Relaxed structures: R-3c InF3(01-12) on R3m MoS2(0001)

3 cells of InF3(01-12) on 10 of MoS2(0001), with [01-1-1] along [10-10]; the film is strained by +4.2% and −4.2% in the plane and +0.5% along its normal. The learned potential PET-MAD placed the film on the substrate, for up to three pairs of terminations. DFT then relaxed up to 6 Å on each side of the interface, with the rest of the substrate held and the rest of the film rigid, and the same atoms of each slab alone.

The interface (90 F, 30 In, 40 Mo and 80 S atoms), relaxed in r2SCAN+rVV10:
240
Lattice="0 5.5037 0 -15.8878 0 0 0 0 56" pbc="T T F"
S -14.301 0.926 7.107
S -11.123 0.926 7.107
S -7.946 0.926 7.107
S -4.768 0.926 7.107
S -1.591 0.926 7.107
S -12.712 3.678 7.107
S -9.535 3.678 7.107
S -6.357 3.678 7.107
S -3.18 3.678 7.107
S -0.002 3.678 7.107
Mo -12.713 0.008 8.662
Mo -9.535 0.008 8.662
Mo -6.358 0.008 8.662
Mo -3.18 0.008 8.662
Mo -0.003 0.008 8.662
Mo -14.302 2.76 8.662
Mo -11.124 2.76 8.662
Mo -7.946 2.76 8.662
Mo -4.769 2.76 8.662
Mo -1.591 2.76 8.662
S -14.301 0.927 10.216
S -11.123 0.927 10.216
S -7.946 0.927 10.216
S -4.768 0.927 10.216
S -1.591 0.927 10.216
S -12.712 3.679 10.216
S -9.535 3.679 10.216
S -6.357 3.679 10.216
S -3.179 3.679 10.216
S -0.002 3.679 10.216
S -12.71 0 13.251
S -9.533 0 13.251
S -6.355 0 13.251
S -3.178 0 13.251
S 0 0 13.251
S -14.299 2.752 13.251
S -11.121 2.752 13.251
S -7.944 2.752 13.251
S -4.766 2.752 13.251
S -1.589 2.752 13.251
Mo -12.71 1.835 14.805
Mo -9.533 1.835 14.805
Mo -6.355 1.835 14.805
Mo -3.178 1.835 14.805
Mo 0 1.835 14.805
Mo -14.299 4.586 14.805
Mo -11.121 4.586 14.805
Mo -7.944 4.586 14.805
Mo -4.766 4.586 14.805
Mo -1.589 4.586 14.805
S -12.71 0 16.36
S -9.533 0 16.36
S -6.355 0 16.36
S -3.178 0 16.36
S 0 0 16.36
S -14.299 2.752 16.36
S -11.121 2.752 16.36
S -7.944 2.752 16.36
S -4.766 2.752 16.36
S -1.589 2.752 16.36
S -12.71 1.835 19.453
S -9.533 1.835 19.453
S -6.355 1.835 19.453
S -3.178 1.835 19.453
S 0 1.835 19.453
S -14.299 4.586 19.453
S -11.121 4.586 19.453
S -7.944 4.586 19.453
S -4.766 4.586 19.453
S -1.589 4.586 19.453
Mo -14.299 0.917 21.008
Mo -11.121 0.917 21.008
Mo -7.944 0.917 21.008
Mo -4.766 0.917 21.008
Mo -1.589 0.917 21.008
Mo -12.71 3.669 21.008
Mo -9.533 3.669 21.008
Mo -6.355 3.669 21.008
Mo -3.178 3.669 21.008
Mo 0 3.669 21.008
S -12.71 1.835 22.563
S -9.533 1.835 22.563
S -6.355 1.835 22.563
S -3.178 1.835 22.563
S 0 1.835 22.563
S -14.299 4.586 22.563
S -11.121 4.586 22.563
S -7.944 4.586 22.563
S -4.766 4.586 22.563
S -1.589 4.586 22.563
S -14.322 0.897 25.606
S -11.133 0.882 25.608
S -7.962 0.895 25.628
S -4.786 0.904 25.627
S -1.608 0.912 25.633
S -12.728 3.647 25.595
S -9.543 3.65 25.616
S -6.37 3.652 25.625
S -3.193 3.659 25.634
S -0.03 3.657 25.622
Mo -11.142 2.72 27.148
Mo -14.315 2.736 27.152
Mo -7.962 2.732 27.176
Mo -4.785 2.738 27.182
Mo -1.605 2.743 27.193
Mo -12.73 5.479 27.157
Mo -9.553 5.478 27.181
Mo -6.374 5.485 27.181
Mo -3.197 5.497 27.182
Mo -0.014 5.49 27.175
S -14.31 0.915 28.709
S -11.154 0.894 28.718
S -7.964 0.904 28.734
S -4.792 0.901 28.732
S -1.596 0.899 28.736
S -12.717 3.634 28.697
S -9.575 3.628 28.717
S -6.376 3.647 28.731
S -15.884 3.657 28.732
S -3.2 3.674 28.734
F -3.171 1.958 31.083
F -8.213 4.543 31.102
F -13.584 4.917 31.102
F -5.451 4.732 31.599
F -5.959 1.958 31.734
F -11.163 2.254 31.735
F -10.784 4.997 31.726
F -0.284 5.31 31.669
F -0.599 2.553 31.83
F -13.868 2.033 32.309
In -7.047 0.284 32.383
In -12.363 0.628 32.365
In -1.841 0.949 32.372
F -8.627 1.628 32.414
In -4.36 3.151 32.364
In -9.556 3.466 32.367
In -14.909 3.82 32.365
F -2.846 4.607 32.399
F -3.384 1.758 33.544
F -8.013 4.343 33.526
F -13.42 4.728 33.529
F -6.357 0.947 34.239
F -15.787 3.646 34.248
F -10.479 3.624 34.233
F -5.136 3.765 34.206
F -0.977 0.836 34.263
F -11.594 1.02 34.256
F -3.511 0.183 35.64
F -13.315 2.937 35.595
F -8.867 0.237 35.654
F -14.186 0.276 35.745
F -8.012 2.922 35.658
F -2.642 3.008 35.696
In -12.382 1.184 36.182
In -7.088 1.166 36.184
In -1.78 1.184 36.171
In -15.033 3.941 36.173
In -9.739 3.935 36.167
In -4.434 3.924 36.178
F -10.665 2.187 36.77
F -5.369 2.187 36.77
F -0.073 2.187 36.77
F -11.451 4.94 36.769
F -6.155 4.94 36.769
F -0.859 4.94 36.769
F -13.16 1.483 38.075
F -7.864 1.483 38.075
F -2.568 1.483 38.075
F -14.258 4.235 38.075
F -8.962 4.235 38.075
F -3.666 4.235 38.075
F -10.66 0.789 39.387
F -5.364 0.789 39.387
F -0.068 0.789 39.387
F -11.459 3.541 39.384
F -6.163 3.541 39.384
F -0.867 3.541 39.384
In -12.383 1.786 39.975
In -7.087 1.786 39.975
In -1.791 1.786 39.975
In -15.031 4.536 39.978
In -9.735 4.536 39.978
In -4.439 4.536 39.978
F -13.313 0.034 40.574
F -8.017 0.034 40.574
F -2.721 0.034 40.574
F -14.099 2.787 40.573
F -8.803 2.787 40.573
F -3.507 2.787 40.573
F -11.61 2.082 41.879
F -6.314 2.082 41.879
F -1.018 2.082 41.879
F -15.808 4.834 41.879
F -10.512 4.834 41.879
F -5.216 4.834 41.879
F -14.107 1.388 43.188
F -8.811 1.388 43.188
F -3.515 1.388 43.188
F -13.308 4.14 43.191
F -8.012 4.14 43.191
F -2.716 4.14 43.191
In -12.383 2.382 43.783
In -7.087 2.382 43.783
In -1.791 2.382 43.783
In -15.031 5.136 43.779
In -9.735 5.136 43.779
In -4.439 5.136 43.779
F -10.591 3.31 44.256
F -5.295 3.31 44.256
F 0.001 3.31 44.256
F -11.439 0.649 44.379
F -6.143 0.649 44.379
F -0.847 0.649 44.379
F -13.182 2.593 45.701
F -7.886 2.593 45.701
F -2.59 2.593 45.701
F -14.301 5.394 45.736
F -9.005 5.394 45.736
F -3.709 5.394 45.736
F -11.421 4.477 46.449
F -6.125 4.477 46.449
F -0.829 4.477 46.449
In -12.449 3.033 47.599
In -7.153 3.033 47.599
In -1.857 3.033 47.599
In -15.238 5.452 47.6
In -9.942 5.452 47.6
In -4.646 5.452 47.6
F -10.85 1.774 47.671
F -5.554 1.774 47.671
F -0.258 1.774 47.671
F -13.579 1.251 48.119
F -8.283 1.251 48.119
F -2.987 1.251 48.119
F -14.061 3.974 48.394
F -8.765 3.974 48.394
F -3.469 3.974 48.394
F -11.311 4.376 48.88
F -6.015 4.376 48.88
F -0.719 4.376 48.88

The strained slab of R-3c InF3(01-12) alone (90 F and 30 In atoms), relaxed in r2SCAN+rVV10:
120
Lattice="0 5.5037 0 -15.8878 0 0 0 0 32" pbc="T T F"
F -13.848 1.801 7.115
F -8.528 2.188 7.107
F -3.101 4.772 7.088
F -0.726 1.924 7.594
F -5.924 2.575 7.697
F -11.315 2.243 7.793
F -0.303 4.658 7.773
F -10.964 4.998 7.755
F -5.649 5.328 7.867
In -1.869 0.403 8.386
In -12.554 0.714 8.415
In -7.212 1.104 8.4
F -3.35 1.9 8.422
In -15.059 3.014 8.41
In -9.743 3.394 8.397
In -4.387 3.736 8.411
F -13.504 4.387 8.434
F -8.256 4.818 8.363
F -14.113 1.568 9.556
F -8.69 2.002 9.564
F -2.84 4.522 9.572
F -1.108 1.014 10.24
F -11.643 0.857 10.284
F -6.342 0.907 10.288
F -5.252 3.6 10.299
F -15.747 3.676 10.273
F -10.521 3.772 10.292
F -8.811 0.173 11.634
F -14.116 0.157 11.702
F -3.595 0.239 11.738
F -2.728 2.924 11.679
F -13.259 2.973 11.697
F -7.941 3.016 11.795
In -12.389 1.168 12.216
In -7.094 1.175 12.219
In -1.805 1.16 12.22
In -15.04 3.902 12.226
In -9.746 3.923 12.224
In -4.46 3.921 12.217
F -10.676 2.173 12.815
F -5.38 2.173 12.815
F -0.084 2.173 12.815
F -11.462 4.926 12.814
F -6.166 4.926 12.814
F -0.87 4.926 12.814
F -13.171 1.469 14.12
F -7.875 1.469 14.12
F -2.579 1.469 14.12
F -14.269 4.221 14.12
F -8.973 4.221 14.12
F -3.677 4.221 14.12
F -10.671 0.774 15.432
F -5.375 0.774 15.432
F -0.079 0.774 15.432
F -11.47 3.527 15.429
F -6.174 3.527 15.429
F -0.878 3.527 15.429
In -12.394 1.771 16.02
In -7.098 1.771 16.02
In -1.802 1.771 16.02
In -15.042 4.521 16.023
In -9.746 4.521 16.023
In -4.45 4.521 16.023
F -13.324 0.02 16.619
F -8.028 0.02 16.619
F -2.732 0.02 16.619
F -14.11 2.773 16.618
F -8.814 2.773 16.618
F -3.518 2.773 16.618
F -11.621 2.068 17.924
F -6.325 2.068 17.924
F -1.029 2.068 17.924
F -15.819 4.819 17.924
F -10.523 4.819 17.924
F -5.227 4.819 17.924
F -14.118 1.374 19.233
F -8.822 1.374 19.233
F -3.526 1.374 19.233
F -13.319 4.125 19.236
F -8.023 4.125 19.236
F -2.727 4.125 19.236
In -12.394 2.368 19.828
In -7.098 2.368 19.828
In -1.802 2.368 19.828
In -15.042 5.122 19.824
In -9.746 5.122 19.824
In -4.45 5.122 19.824
F -10.602 3.295 20.301
F -5.306 3.295 20.301
F -0.01 3.295 20.301
F -11.45 0.635 20.424
F -6.154 0.635 20.424
F -0.858 0.635 20.424
F -13.193 2.578 21.746
F -7.897 2.578 21.746
F -2.601 2.578 21.746
F -14.312 5.379 21.781
F -9.016 5.379 21.781
F -3.72 5.379 21.781
F -11.432 4.463 22.494
F -6.136 4.463 22.494
F -0.84 4.463 22.494
In -12.46 3.019 23.644
In -7.164 3.019 23.644
In -1.868 3.019 23.644
In -15.249 5.438 23.645
In -9.953 5.438 23.645
In -4.657 5.438 23.645
F -10.861 1.76 23.716
F -5.565 1.76 23.716
F -0.269 1.76 23.716
F -13.59 1.236 24.164
F -8.294 1.236 24.164
F -2.998 1.236 24.164
F -14.072 3.96 24.439
F -8.776 3.96 24.439
F -3.48 3.96 24.439
F -11.322 4.361 24.925
F -6.026 4.361 24.925
F -0.73 4.361 24.925
